Relaxed point defects in Cu2Al2Se3S (C2)

Each is one defect in a periodic cell, named by the atoms that it adds and removes. Nearby atoms may have rearranged, and its site needn't be the most stable one. Unless it was free, the lattice is the bulk crystal's, which may come from another functional.

One interstitial Cu atom (Al12Cu13S6Se18, charge -1), relaxed in r2SCAN:
49
Lattice="3.6268 -8.2794 4.9355 3.6268 8.2794 4.9355 -4.9298 0 9.8689" pbc="T T T"
Se 1.233 -1.431 3.636
Se 1.397 4.002 3.764
Cu -0.645 -0.076 4.295
Cu 1.722 -3.077 5.232
Cu 1.888 2.705 5.748
Se -0.034 1.298 6.186
Al 4.223 -0.109 6.754
Al 4.209 5.424 6.769
Al 3.787 -5.464 6.915
S 2.4 -1.292 7.339
S 2.406 -7.214 7.379
S 2.411 4.179 7.389
Cu 2.473 -3.522 7.508
Al 1.044 -5.443 7.838
Al 0.599 -0.118 8.006
Al 0.619 5.424 8.023
Se -1.247 -1.486 8.622
Se 4.845 1.298 8.582
Se -1.229 4.055 8.661
Cu 2.905 2.684 9.025
Cu -3.046 0.06 9.215
Cu 3.191 -3.263 9.814
Se 1.11 1.292 9.864
Se 1.137 6.814 9.896
Se 1.059 -4.268 10.042
Cu 5.477 -0.072 10.46
Cu -0.708 2.733 10.637
Cu -0.676 -2.684 10.667
Se 3.447 3.993 10.976
Se 3.604 -1.421 11.164
Se -2.652 1.425 11.155
Al 1.716 5.391 11.714
Al 1.705 -5.673 11.817
Al 1.758 -0.011 11.778
S -0.057 -7.014 12.324
S -0.052 -1.286 12.332
S -0.049 4.121 12.322
Al -1.817 -5.67 12.837
Al -1.873 -0.01 12.871
Al -1.798 5.417 12.923
Se 2.549 1.438 13.476
Cu 0.562 -2.699 13.992
Cu 0.601 2.736 14.011
Se -1.187 -4.267 14.619
Se -1.235 1.309 14.779
Se -1.234 6.814 14.762
Cu 2.951 0.069 15.412
Se 1.151 -1.47 16.015
Se 1.122 4.058 15.991

One interstitial Cu atom (Al32Cu33S16Se48, charge +1), relaxed in r2SCAN:
129
Lattice="-14.6484 0 4.9323 -9.7186 -11.0392 -4.9366 9.7186 -11.0392 4.9366" pbc="T T T"
Cu -11.509 -11.068 -4.212
Al -9.145 -8.521 -3.071
S -4.842 -12.452 -2.457
S -10.966 -9.714 -2.459
Al -6.64 -11.19 -1.862
Al -12.746 -8.403 -1.87
Al -6.573 -5.643 -1.832
Se -2.41 -15.287 -1.221
Se -8.514 -12.526 -1.232
Se -14.605 -9.755 -1.237
Se -8.455 -7.072 -1.229
Cu -4.27 -13.819 -0.721
Cu -10.375 -11.075 -0.724
Cu -4.27 -8.281 -0.723
Se -6.083 -15.283 0.002
Se -12.186 -12.533 0.013
Se -18.265 -9.764 -0.001
Se -6.082 -9.758 -0.01
Se -12.157 -6.99 -0.021
Se -6.082 -4.237 0.024
Cu -7.879 -19.319 0.732
Cu -13.964 -16.558 0.749
Cu -20.064 -13.809 0.739
Cu -7.879 -13.812 0.737
Cu -13.977 -11.046 0.731
Cu -1.798 -11.024 0.742
Cu -20.057 -8.291 0.722
Cu -13.961 -5.531 0.729
Cu -1.789 -5.526 0.735
Cu -7.884 -2.762 0.746
Cu -1.745 -16.566 0.757
Cu -7.856 -8.382 0.876
Se -3.642 -18.024 1.238
Se -9.749 -15.274 1.237
Se -15.841 -12.515 1.238
Se -3.67 -12.496 1.226
Se -21.901 -9.791 1.219
Se -9.772 -9.767 1.23
Se -15.828 -6.997 1.225
Se -3.658 -6.991 1.237
Se -9.747 -4.239 1.218
Se -3.661 -1.481 1.237
Se 2.491 -15.195 1.281
Al -5.53 -16.685 1.862
Cu 0.57 -16.613 1.86
Al -11.625 -13.941 1.87
Al 0.573 -13.795 1.878
Al -17.708 -11.16 1.87
Al -5.535 -11.149 1.874
Al -11.619 -8.384 1.865
Al 0.566 -8.389 1.869
Al -17.683 -5.642 1.868
Al -5.51 -5.64 1.894
Al -11.615 -2.888 1.866
Al 0.566 -2.892 1.87
Al -5.524 -0.122 1.868
S -7.32 -17.959 2.472
S -13.414 -15.216 2.51
S -1.236 -15.103 2.475
S -7.322 -12.437 2.467
S 4.858 -12.44 2.482
S -13.41 -9.665 2.451
S -1.226 -9.668 2.477
S -19.48 -6.929 2.456
S -7.32 -6.902 2.481
S 4.865 -6.917 2.476
S -13.406 -4.163 2.464
S -1.229 -4.164 2.473
S -7.317 -1.396 2.475
Al -9.122 -16.692 3.059
Al -15.208 -13.922 3.063
Al -3.103 -13.869 3.087
Al -9.109 -11.158 3.067
Al 3.083 -11.125 3.071
Al -15.204 -8.396 3.065
Al -3.021 -8.394 3.072
Al -9.12 -5.63 3.07
Al 3.067 -5.64 3.068
Al -15.2 -2.887 3.063
Al -3.017 -2.884 3.071
Al -9.113 -0.121 3.068
Se -10.999 -18.028 3.714
Se -4.906 -15.284 3.706
Se -10.995 -12.496 3.679
Se 1.218 -12.473 3.736
Se -17.07 -9.751 3.698
Se -4.886 -9.752 3.703
Se -10.975 -6.993 3.701
Se 1.204 -6.994 3.704
Se -17.071 -4.236 3.7
Se -4.883 -4.23 3.718
Se -10.968 -1.491 3.697
Cu -6.742 -19.326 4.206
Cu -0.614 -16.573 4.163
Cu -6.747 -13.799 4.206
Cu 5.446 -13.808 4.211
Cu -12.833 -11.012 4.195
Cu -0.653 -11.018 4.222
Cu -6.746 -8.293 4.201
Cu 5.451 -8.275 4.214
Cu -12.831 -5.524 4.205
Cu -0.65 -5.527 4.211
Cu -6.742 -2.764 4.211
Cu -12.867 -16.565 4.302
Se -14.66 -18.159 4.908
Se -8.543 -15.296 4.928
Se -14.648 -12.484 4.911
Se -2.452 -12.512 4.941
Se -8.556 -9.762 4.935
Se 3.645 -9.744 4.944
Se -14.641 -6.996 4.929
Se -2.46 -6.998 4.941
Se -8.549 -4.24 4.94
Se -14.637 -1.492 4.931
Cu -10.208 -13.707 5.588
Cu -4.256 -11.05 5.664
Cu -10.343 -8.278 5.67
Se -6.127 -6.984 6.147
Se -6.12 -12.517 6.168
Se -12.213 -9.743 6.165
Se -0.027 -9.74 6.183
Se -12.212 -4.236 6.167
Al -7.995 -11.175 6.791
Al -1.897 -8.392 6.808
Al -7.998 -5.641 6.807
S -3.679 -9.696 7.401
Al -5.522 -8.474 7.893
Se -7.367 -9.773 8.629
Cu -3.109 -11.072 9.132

One interstitial Cu atom (Al32Cu33S16Se48, atomic moments summing to 0.6 μB), relaxed in r2SCAN:
129
Lattice="-14.6484 0 4.9323 -9.7186 -11.0392 -4.9366 9.7186 -11.0392 4.9366" pbc="T T T"
Cu -11.53 -11.052 -4.201
Se -7.322 -9.811 -3.675
Al -9.134 -8.348 -2.948
S -4.848 -12.45 -2.457
S -10.953 -9.676 -2.481
Al -6.773 -5.889 -2.077
Al -12.744 -8.411 -1.872
Al -6.64 -11.187 -1.839
Se -14.612 -9.767 -1.257
Se -8.521 -12.524 -1.224
Se -2.419 -4.227 -1.226
Se -8.632 -7.024 -1.03
Cu -4.274 -13.809 -0.715
Cu -10.376 -11.04 -0.747
Cu -4.242 -8.335 -0.678
Se -6.142 -4.362 -0.156
Se -0.059 -18.039 0.001
Se -6.09 -15.28 0
Se -12.189 -12.513 -0.035
Se -18.245 -9.786 -0.032
Se -6.093 -9.769 0.021
Se -12.218 -7.014 0.006
Se -0.006 -1.48 0.007
Cu -7.881 -19.32 0.729
Cu -14.002 -16.57 0.657
Cu -20.072 -13.806 0.738
Cu -7.88 -13.802 0.743
Cu -13.979 -11.044 0.721
Cu -1.805 -11.045 0.747
Cu -13.979 -5.51 0.74
Cu -1.788 -5.527 0.734
Cu -7.827 -2.829 0.681
Cu -1.825 -16.519 0.754
Cu -19.992 -8.37 0.803
Cu -7.896 -8.337 0.85
Se -3.661 -18.029 1.239
Se -9.752 -15.264 1.23
Se -15.856 -12.51 1.198
Se -3.67 -12.513 1.246
Se -9.781 -9.786 1.247
Se 2.426 -9.749 1.237
Se -15.821 -7.003 1.223
Se -3.66 -6.987 1.236
Se 2.424 -4.23 1.24
Se -3.68 -1.491 1.202
Se -9.757 -4.213 1.257
Al -11.616 -13.892 1.834
Al -5.559 -5.629 1.788
Al -5.535 -0.134 1.85
Al -5.523 -16.675 1.866
Al 0.537 -13.877 1.861
Al -17.713 -11.168 1.859
Al -5.538 -11.166 1.885
Al -11.628 -8.404 1.869
Al 0.556 -8.401 1.864
Al -17.672 -5.658 1.892
Al -11.628 -2.876 1.875
Al 0.558 -2.879 1.873
S -13.453 -15.147 2.351
S -7.329 -1.422 2.426
S -7.318 -17.951 2.465
S -1.235 -15.181 2.487
S -7.327 -12.446 2.485
S 4.86 -12.437 2.486
S -13.415 -9.688 2.464
S -1.237 -9.677 2.47
S -19.396 -6.972 2.515
S -7.316 -6.907 2.505
S 4.858 -6.916 2.475
S -13.415 -4.156 2.477
S -1.232 -4.16 2.471
Al -15.232 -13.893 3.041
Al -3.036 -2.882 3.04
Al -9.113 -0.143 3.039
Al -9.074 -16.635 3.068
Al -3.032 -13.911 3.079
Al -9.126 -11.171 3.075
Al 3.063 -11.158 3.066
Al -15.202 -8.406 3.06
Al -3.034 -8.398 3.055
Al -9.121 -5.64 3.069
Al 3.066 -5.637 3.068
Al -15.208 -2.877 3.071
Se -10.955 -18.017 3.619
Se -4.909 -4.236 3.635
Se -17.073 -15.271 3.689
Se -4.892 -15.273 3.701
Se -10.995 -12.519 3.693
Se 1.196 -12.505 3.705
Se -17.053 -9.78 3.689
Se -4.889 -9.758 3.708
Se -10.984 -6.999 3.697
Se 1.204 -6.996 3.695
Se -10.982 -1.473 3.704
Cu -12.863 -16.337 4.125
Cu -6.728 -19.322 4.196
Cu 5.373 -13.869 4.207
Cu -6.743 -13.808 4.222
Cu -12.839 -11.041 4.21
Cu -0.657 -11.044 4.207
Cu -6.747 -8.3 4.217
Cu 5.441 -8.281 4.213
Cu -12.834 -5.528 4.211
Cu -0.643 -5.523 4.206
Cu -6.753 -2.771 4.178
Cu -0.724 -16.527 4.258
Se -14.668 -12.503 4.91
Se -2.467 -12.515 4.943
Se -8.567 -9.766 4.936
Se 3.629 -9.755 4.931
Se -14.645 -7.005 4.927
Se -2.467 -6.995 4.914
Se -8.561 -4.237 4.936
Se -8.55 -15.284 4.966
Cu -12.334 -18.13 5.647
Cu -10.326 -13.768 5.664
Cu -4.26 -11.044 5.677
Cu -10.353 -8.281 5.673
Se -12.23 -15.179 6.152
Se -6.128 -12.508 6.178
Se -0.034 -9.75 6.163
Se -6.136 -6.99 6.16
Al -8.003 -11.163 6.804
Al -1.92 -8.416 6.76
Al -8.003 -5.639 6.798
S -3.699 -9.675 7.416
Al -5.506 -8.403 7.982
Se -7.36 -9.756 8.631
Cu -3.127 -11.063 9.137
